Relaxed surfaces of Ba3Ti6Ta2O21 (P63/mcm)

Miller indices refer to the conventional cell with roughly a = 9.1 Å, c = 11.9 Å. A slab's termination, or an adsorbate's site, needn't be the most stable one. Unless it was free, the lattice is the bulk crystal's, which may come from another functional.

A (10-10) slab (12 Ba, 84 O, 8 Ta and 24 Ti atoms, net moment 5.9 μB), relaxed in r2SCAN with the first 58 atoms held:
128
Lattice="8.9532 0 0 0 11.8494 0 0 0 31.3074" pbc="T T F"
Ti 5.536 1.138 12.525
Ti 5.536 4.787 12.525
Ti 3.417 7.063 12.525
Ti 3.417 10.712 12.525
O 3.573 0.875 12.794
O 5.394 2.962 12.77
O 3.573 5.049 12.794
O 5.381 6.8 12.794
O 3.559 8.887 12.77
O 5.381 10.974 12.794
O 0.923 1.184 13.065
O 0.923 4.74 13.065
O 8.031 7.109 13.065
O 8.031 10.665 13.065
O 6.285 0.875 14.359
Ti 2.358 1.138 14.359
O 2.641 2.962 14.359
Ba 8.096 2.962 14.359
Ti 2.358 4.787 14.359
O 6.285 5.049 14.359
O 2.669 6.8 14.359
Ti 6.595 7.063 14.359
Ba 0.857 8.887 14.359
O 6.312 8.887 14.359
Ti 6.595 10.712 14.359
O 2.669 10.974 14.359
O 0.923 1.184 15.654
O 0.923 4.74 15.654
O 8.031 7.109 15.654
O 8.031 10.665 15.654
O 3.573 0.875 15.925
O 5.394 2.962 15.949
O 3.573 5.049 15.925
O 5.381 6.8 15.925
O 3.559 8.887 15.949
O 5.381 10.974 15.925
Ti 5.536 1.138 16.194
Ti 5.536 4.787 16.194
Ti 3.417 7.063 16.194
Ti 3.417 10.712 16.194
O 7.375 1.184 16.79
O 7.375 4.74 16.79
O 1.579 7.109 16.79
O 1.579 10.665 16.79
Ta 0 0 16.944
Ta 0 5.925 16.944
Ba 2.667 2.962 17.494
Ba 6.287 8.887 17.494
O 5.133 1.184 18.084
O 5.133 4.74 18.084
O 3.821 7.109 18.084
O 3.821 10.665 18.084
O 0.656 1.184 18.388
O 0.656 4.74 18.388
O 8.297 7.109 18.388
O 8.297 10.665 18.388
Ba 7.143 2.962 18.978
Ba 1.81 8.887 18.978
O 8.373 5.449 7.729
O 0.58 6.401 7.729
O 0.956 2.893 8.153
O 7.997 8.957 8.153
O 8.103 0.871 8.251
O 0.851 10.978 8.251
O 3.028 0.738 8.448
O 5.586 4.424 8.406
O 3.367 7.426 8.406
O 5.925 11.112 8.448
Ti 1.02 0.974 8.568
Ti 1.117 4.633 8.552
Ti 7.836 7.217 8.552
Ti 7.933 10.876 8.568
O 2.919 4.881 8.661
O 6.034 6.968 8.661
Ta 4.477 5.925 9.187
Ta 4.477 0 9.34
Ba 7.277 2.932 9.789
Ba 1.676 8.917 9.789
O 0.619 4.677 10.283
O 8.334 7.172 10.283
O 0.836 1.139 10.355
O 8.117 10.71 10.355
O 5.052 1.317 10.514
O 3.901 10.532 10.514
O 4.925 4.687 10.63
O 4.028 7.163 10.63
Ba 2.707 2.998 11.324
Ba 6.246 8.851 11.324
O 7.333 4.793 11.84
O 1.621 7.057 11.84
Ta 0 0 11.874
O 7.351 1.179 11.876
Ta 0 5.925 11.859
O 1.602 10.67 11.876
Ta 4.477 0 19.432
Ta 4.477 5.925 19.439
O 2.9 1.151 19.683
O 2.932 4.744 19.72
O 6.021 7.105 19.72
O 6.054 10.698 19.683
Ti 1.125 4.731 20.242
Ti 7.829 7.118 20.242
Ti 1.089 1.043 20.341
Ti 7.864 10.806 20.341
O 8.052 5.001 20.42
O 0.901 6.849 20.42
O 8.095 0.951 20.529
O 0.859 10.898 20.529
O 1.042 2.95 20.62
O 7.912 8.899 20.62
O 5.354 1.281 20.806
O 3.599 10.569 20.806
O 5.34 4.714 20.934
O 3.613 7.135 20.934
Ti 6.909 4.839 21.811
Ti 2.044 7.01 21.811
Ti 6.686 1.166 22.028
Ba 3.501 2.867 21.994
Ba 5.452 8.983 21.994
Ti 2.267 10.684 22.028
O 1.91 0.661 22.111
O 7.044 11.188 22.111
O 1.812 5.242 22.161
O 7.141 6.607 22.161
O 7.159 3.043 22.356
O 1.795 8.806 22.356
O 5.637 1.664 23.495
O 3.316 10.185 23.495

A (10-10) slab (12 Ba, 84 O, 8 Ta and 24 Ti atoms, net moment 8 μB), relaxed in r2SCAN:
128
Lattice="8.9532 0 0 0 11.8494 0 0 0 31.611" pbc="T T F"
O 0.545 1.324 7.894
O 0.545 4.601 7.894
O 8.409 7.249 7.894
O 8.409 10.525 7.894
Ba 2.361 2.962 9.006
Ba 6.593 8.887 9.006
O 7.17 0.837 9.136
O 7.17 5.088 9.136
O 1.783 6.761 9.136
O 1.783 11.013 9.136
Ta 0 0 9.287
Ta 0 5.925 9.287
O 5.462 2.962 9.949
O 3.491 8.887 9.949
O 3.635 0.91 10.236
Ti 5.605 1.101 10.173
Ti 5.605 4.824 10.173
O 3.635 5.015 10.236
O 5.318 6.835 10.236
Ti 3.348 7.026 10.173
Ti 3.348 10.748 10.173
O 5.318 10.939 10.236
O 0.852 1.198 10.65
O 0.852 4.727 10.65
O 8.101 7.123 10.65
O 8.101 10.651 10.65
O 6.332 0.918 11.819
O 6.332 5.007 11.819
O 2.621 6.843 11.819
O 2.621 10.931 11.819
Ti 2.284 1.143 11.933
O 2.596 2.962 11.856
Ti 2.284 4.782 11.933
Ti 6.669 7.067 11.933
O 6.357 8.887 11.856
Ti 6.669 10.707 11.933
Ba 8.146 2.962 12.139
Ba 0.807 8.887 12.139
O 0.948 1.211 13.266
O 0.948 4.714 13.266
O 8.005 7.136 13.266
O 8.005 10.639 13.266
O 3.554 0.84 13.42
O 3.554 5.085 13.42
O 5.399 6.764 13.42
O 5.399 11.01 13.42
O 5.394 2.962 13.481
O 3.559 8.887 13.481
Ti 5.522 1.136 13.827
Ti 5.522 4.789 13.827
Ti 3.431 7.061 13.827
Ti 3.431 10.714 13.827
O 7.372 1.176 14.311
O 7.372 4.749 14.311
O 1.581 7.101 14.311
O 1.581 10.673 14.311
Ta 0 0 14.511
Ta 0 5.925 14.511
Ba 2.668 2.962 15.066
Ba 6.285 8.887 15.066
O 5.074 1.211 15.632
O 5.074 4.714 15.632
O 3.879 7.136 15.632
O 3.879 10.638 15.632
O 0.598 1.211 15.979
O 0.598 4.714 15.979
O 8.355 7.136 15.979
O 8.355 10.638 15.979
Ba 7.145 2.962 16.545
Ba 1.808 8.887 16.545
Ta 4.477 0 17.1
Ta 4.477 5.925 17.1
O 2.895 1.176 17.3
O 2.895 4.749 17.3
O 6.058 7.101 17.3
O 6.058 10.673 17.3
Ti 1.045 1.136 17.784
Ti 1.045 4.789 17.784
Ti 7.908 7.061 17.784
Ti 7.908 10.714 17.784
O 0.917 2.962 18.13
O 8.036 8.887 18.13
O 8.031 0.84 18.191
O 8.031 5.085 18.191
O 0.923 6.764 18.191
O 0.923 11.01 18.191
O 5.424 1.211 18.345
O 5.424 4.714 18.345
O 3.529 7.136 18.345
O 3.529 10.639 18.345
Ba 3.669 2.962 19.472
Ba 5.284 8.887 19.472
Ti 6.761 1.143 19.678
Ti 6.761 4.782 19.678
Ti 2.193 7.067 19.678
Ti 2.193 10.707 19.678
O 1.855 0.918 19.792
O 7.073 2.962 19.755
O 1.855 5.007 19.792
O 7.098 6.843 19.792
O 1.88 8.887 19.755
O 7.098 10.931 19.792
O 5.328 1.198 20.961
O 5.328 4.727 20.961
O 3.625 7.123 20.961
O 3.625 10.651 20.961
O 8.111 0.91 21.375
Ti 1.128 1.101 21.438
Ti 1.128 4.824 21.438
O 8.111 5.015 21.375
O 0.842 6.835 21.375
Ti 7.825 7.026 21.438
Ti 7.825 10.748 21.438
O 0.842 10.939 21.375
O 0.985 2.962 21.662
O 7.968 8.887 21.662
Ta 4.477 0 22.324
Ta 4.477 5.925 22.324
O 2.693 0.837 22.475
O 2.693 5.088 22.475
O 6.26 6.761 22.475
O 6.26 11.013 22.475
Ba 6.837 2.962 22.605
Ba 2.116 8.887 22.605
O 5.021 1.324 23.717
O 5.021 4.601 23.717
O 3.932 7.249 23.717
O 3.932 10.525 23.717

A (10-11) slab (12 Ba, 84 O, 8 Ta and 24 Ti atoms, net moment 8 μB), relaxed in r2SCAN:
128
Lattice="8.9532 0 0 4.4766 14.1608 0 0 0 29.8191" pbc="T T F"
O 7.892 2.502 7.967
O 5.965 0.263 8.064
O 9.808 11.376 8.34
O 2.99 4.131 8.539
O 10.823 6.369 8.685
O 8.65 8.464 8.812
Ti 6.725 1.666 9.194
Ti 10.116 12.775 9.217
O 8.288 13.612 9.154
Ba 7.388 10.607 9.402
O 5.803 8.527 9.5
Ta 9.251 6.96 9.555
Ti 3.33 5.625 9.66
O 12.013 12.68 9.691
O 8.031 5.549 9.822
O 6.341 3.291 9.854
O 5.156 5.712 9.913
Ba 9.778 3.101 10.016
O 5.272 0.74 10.229
O 1.539 0.269 10.329
O 7.98 1.121 10.369
Ti 3.406 0.533 10.722
O 3.401 7.373 10.755
Ti 5.282 7.593 10.814
Ba 11.573 10.008 10.774
Ta 4.407 13.468 10.769
O 9.638 11.959 10.927
Ti 6.601 4.806 10.955
O 2.477 4.969 11.115
O 5.165 11.743 11.077
O 9.772 7.534 11.247
O 3.294 2.315 11.267
O 6.403 6.471 12.014
O 5.281 9.053 12.048
O 8.053 3.996 12.052
O 7.398 10.907 12.177
O 8.11 13.825 12.247
O 5.392 4.101 12.346
Ti 2.298 6.621 12.363
O 12.909 13.789 12.533
Ti 3.423 3.614 12.643
Ti 5.571 10.689 12.709
Ta 8.983 11.956 12.746
Ba 6.345 1.517 12.813
O 1.598 3.381 13.138
O 9.902 10.327 13.116
O 3.549 10.822 13.104
O 3.58 5.534 13.322
O 2.627 8.135 13.304
O 9.882 5.973 13.44
Ba 8.124 8.143 13.432
O 10.543 12.971 13.519
Ta 8.917 4.226 13.774
Ti 5.597 5.611 13.757
O 3.928 2.566 14.047
Ba 1.778 0.702 14.071
O 5.367 12.222 14.114
Ti 12.329 12.537 14.061
O 7.374 5.37 14.285
Ti 11.314 9.672 14.345
O 6.293 9.89 14.415
O 8.305 2.507 14.465
O 8.031 12.274 14.467
O 5.406 7.249 14.559
O 12.5 14.006 15.26
O 5.124 4.587 15.354
O 9.876 8.981 15.353
O 11.614 11.364 15.404
O 6.055 1.725 15.534
Ti 6.593 11.583 15.474
Ba 2.699 6.392 15.748
O 3.586 9.033 15.705
O 9.501 4.528 15.772
Ti 5.577 8.718 15.758
Ta 4.513 2.869 16.045
Ti 7.833 1.483 16.062
O 7.363 8.284 16.3
O 3.548 1.121 16.379
Ba 9.782 13.112 16.387
O 0.896 1.56 16.497
O 6.326 13.12 16.515
O 2.879 3.713 16.681
O 5.404 10.433 16.715
O 8.004 10.928 16.703
Ba 7.085 5.577 17.006
Ta 8.923 9.299 17.073
Ti 3.382 10.566 17.11
Ti 10.007 3.48 17.176
O 4.997 7.466 17.286
Ti 2.179 0.473 17.457
O 8.038 2.993 17.473
O 9.796 7.43 17.572
O 10.508 10.348 17.642
O 7.027 0.623 17.806
O 5.377 3.098 17.767
O 12.625 12.202 17.772
O 10.136 4.779 18.552
O 8.135 13.721 18.572
O 2 2.125 18.704
O 3.788 9.512 18.742
Ti 6.829 2.288 18.865
O 8.268 9.296 18.892
Ta 4.547 7.787 19.05
Ba 6.333 11.247 19.045
Ti 12.625 13.662 19.005
Ti 10.024 6.561 19.097
O 5.552 13.882 19.064
O 5.449 5.973 19.45
O 2.938 6.825 19.49
O 8.157 6.354 19.59
Ba 3.651 3.993 19.803
O 8.273 1.382 19.906
O 5.399 1.545 19.997
O 7.089 3.803 19.965
O 5.894 8.575 20.128
Ti 1.147 1.469 20.16
Ta 4.179 0.134 20.264
O 12.103 12.728 20.319
Ba 10.518 10.648 20.417
Ti 6.705 5.428 20.626
Ti 7.79 8.48 20.602
O 9.618 7.642 20.665
O 9.257 12.791 21.007
O 2.606 0.725 21.134
O 1.487 2.963 21.281
O 8.099 9.879 21.479
O 7.465 6.831 21.755
O 5.538 4.592 21.852
